Relaxed structures: SrPd4Bi2

The amount of Au in SrPd4Bi2 was varied, by putting it in place of one Pd atom in cells of 28 and 14 atoms. In each cell the atoms and the lattice relaxed.

SrPd4Bi2 (I4/mcm), relaxed in HSE06:
{"group": "I4/mcm", "cell": {"a": 8.366, "c": 8.674}, "sites": [["Bi", "8h", 0.1523, 0.3477, 0.5], ["Pd", "16l", 0.1459, 0.3541, 0.1651], ["Sr", "4a", 0, 0, 0.25]]}

Au substituting for Pd in SrPd4Bi2 (I4/mcm), 6.25% Au, relaxed in r2SCAN:
28
Lattice="0.1362 8.3899 -0.0046 8.3899 0.1362 -0.0046 0.0049 0.0049 -8.7614" pbc="T T T"
Pd 3.071 7.198 -7.354
Au 5.472 1.346 -7.263
Pd 1.198 3.001 -7.305
Pd 7.264 5.461 -7.31
Sr 4.244 4.281 -6.564
Sr 0.155 8.371 -6.564
Pd 1.328 5.455 -5.85
Pd 3.011 1.232 -5.845
Pd 7.179 3.052 -5.766
Pd 5.495 7.274 -5.85
Bi 1.337 2.928 -4.398
Bi 7.191 5.6 -4.403
Bi 3.035 7.161 -4.401
Bi 5.501 1.374 -4.269
Pd 1.349 5.475 -3.007
Pd 3.022 1.263 -2.922
Pd 7.204 3.077 -2.925
Pd 5.526 7.285 -2.927
Sr 0.006 0.013 -2.2
Sr 4.276 4.269 -2.204
Pd 1.281 3.092 -1.494
Pd 7.355 5.544 -1.498
Pd 3.077 7.204 -1.462
Pd 5.436 1.309 -1.346
Bi 7.191 3.064 -0.059
Bi 2.852 1.33 -0.032
Bi 1.385 5.512 -0.01
Bi 5.593 7.115 -0.037

Au substituting for Pd in SrPd4Bi2 (I4/mcm), 6.25% Au, relaxed in PBEsol:
28
Lattice="0.1039 8.2784 -0.0054 8.2784 0.1039 -0.0054 0.0056 0.0056 -8.7572" pbc="T T T"
Bi 1.345 5.432 -8.76
Au 5.396 1.309 -7.282
Pd 1.191 2.96 -7.303
Pd 7.151 5.382 -7.308
Pd 3.008 7.096 -7.339
Sr 4.177 4.216 -6.557
Sr 0.129 8.264 -6.557
Pd 2.987 1.213 -5.839
Pd 7.086 2.998 -5.782
Pd 1.282 5.37 -5.836
Pd 5.404 7.178 -5.844
Bi 1.31 2.885 -4.396
Bi 7.076 5.501 -4.401
Bi 2.966 7.053 -4.394
Bi 5.424 1.337 -4.28
Pd 1.296 5.384 -2.989
Pd 2.968 1.223 -2.924
Pd 7.11 3.022 -2.935
Pd 5.414 7.159 -2.929
Sr 8.279 0.113 -2.204
Sr 4.2 4.192 -2.204
Pd 1.254 3.027 -1.487
Pd 7.218 5.446 -1.493
Pd 3.008 7.096 -1.455
Pd 5.355 1.268 -1.37
Bi 7.089 3.002 -0.063
Bi 2.818 1.292 -0.029
Bi 5.483 7.009 -0.035

Au substituting for Pd in SrPd4Bi2 (I4/mcm), 6.25% Au, relaxed in HSE06:
28
Lattice="0.0654 8.3349 -0.0091 8.3349 0.0654 -0.0091 0.0095 0.0095 -8.8104" pbc="T T T"
Bi 1.342 5.476 -8.81
Pd 1.172 2.957 -7.357
Pd 7.157 5.373 -7.366
Pd 3.02 7.154 -7.393
Au 5.404 1.269 -7.325
Sr 4.179 4.228 -6.606
Sr 0.093 8.314 -6.606
Pd 2.978 1.235 -5.855
Pd 1.277 5.411 -5.889
Pd 5.435 7.178 -5.864
Pd 7.097 2.962 -5.808
Bi 1.287 2.915 -4.425
Bi 7.115 5.487 -4.434
Bi 2.971 7.106 -4.427
Bi 5.442 1.307 -4.301
Pd 2.959 1.247 -2.953
Pd 1.294 5.429 -3.034
Pd 5.447 7.159 -2.962
Pd 7.141 3.006 -2.948
Sr 0.005 0.016 -2.214
Sr 4.217 4.205 -2.223
Pd 1.262 3.067 -1.484
Pd 7.267 5.462 -1.493
Pd 3.009 7.144 -1.469
Pd 5.379 1.245 -1.377
Bi 7.12 2.985 -0.067
Bi 2.825 1.298 -0.04
Bi 5.498 7.025 -0.049

Au substituting for Pd in SrPd4Bi2 (I4/mcm), 12.5% Au, relaxed in r2SCAN:
14
Lattice="-4.1287 4.1179 4.3824 4.1179 -4.1287 4.3824 4.3166 4.3166 -4.3923" pbc="T T T"
Bi 2.878 1.342 -0.048
Bi 1.413 5.536 0.094
Pd 2.925 -1.199 1.444
Au 5.536 1.412 1.441
Pd 1.237 3.026 1.456
Pd -1.097 5.36 1.456
Sr 0.025 -0.023 2.201
Pd 5.409 -1.019 2.872
Pd 3.104 1.286 2.872
Pd -1.205 2.918 2.975
Pd 1.348 5.471 3
Bi 2.943 -1.18 4.32
Bi 1.337 2.872 4.334
Sr -0.028 0.019 6.583

Au substituting for Pd in SrPd4Bi2 (I4/mcm), 12.5% Au, relaxed in PBEsol:
14
Lattice="-4.0715 4.0619 4.3655 4.0619 -4.0715 4.3655 4.2769 4.2769 -4.3744" pbc="T T T"
Bi 2.855 1.329 -0.044
Bi 1.406 5.472 0.087
Pd 2.889 -1.178 1.432
Au 5.474 1.407 1.428
Pd 1.227 3.003 1.459
Pd -1.063 5.294 1.459
Sr 0.026 -0.021 2.197
Pd 5.338 -0.993 2.861
Pd 3.074 1.271 2.861
Pd -1.19 2.877 2.958
Pd 1.351 5.418 2.985
Bi 2.909 -1.158 4.306
Bi 1.324 2.85 4.322
Sr -0.026 0.021 6.562

Au substituting for Pd in SrPd4Bi2 (I4/mcm), 12.5% Au, relaxed in HSE06:
14
Lattice="-4.1564 4.1445 4.3619 4.1445 -4.1564 4.3619 4.2904 4.2904 -4.3728" pbc="T T T"
Bi 2.88 1.312 -0.047
Bi 1.369 5.519 0.086
Pd 2.937 -1.213 1.439
Au 5.514 1.364 1.426
Pd 1.236 3 1.44
Pd -1.151 5.386 1.44
Sr 0.031 -0.028 2.195
Pd 5.434 -1.063 2.873
Pd 3.088 1.284 2.873
Pd -1.227 2.923 2.949
Pd 1.313 5.463 2.974
Bi 2.963 -1.188 4.309
Bi 1.306 2.874 4.315
Sr -0.034 0.025 6.557
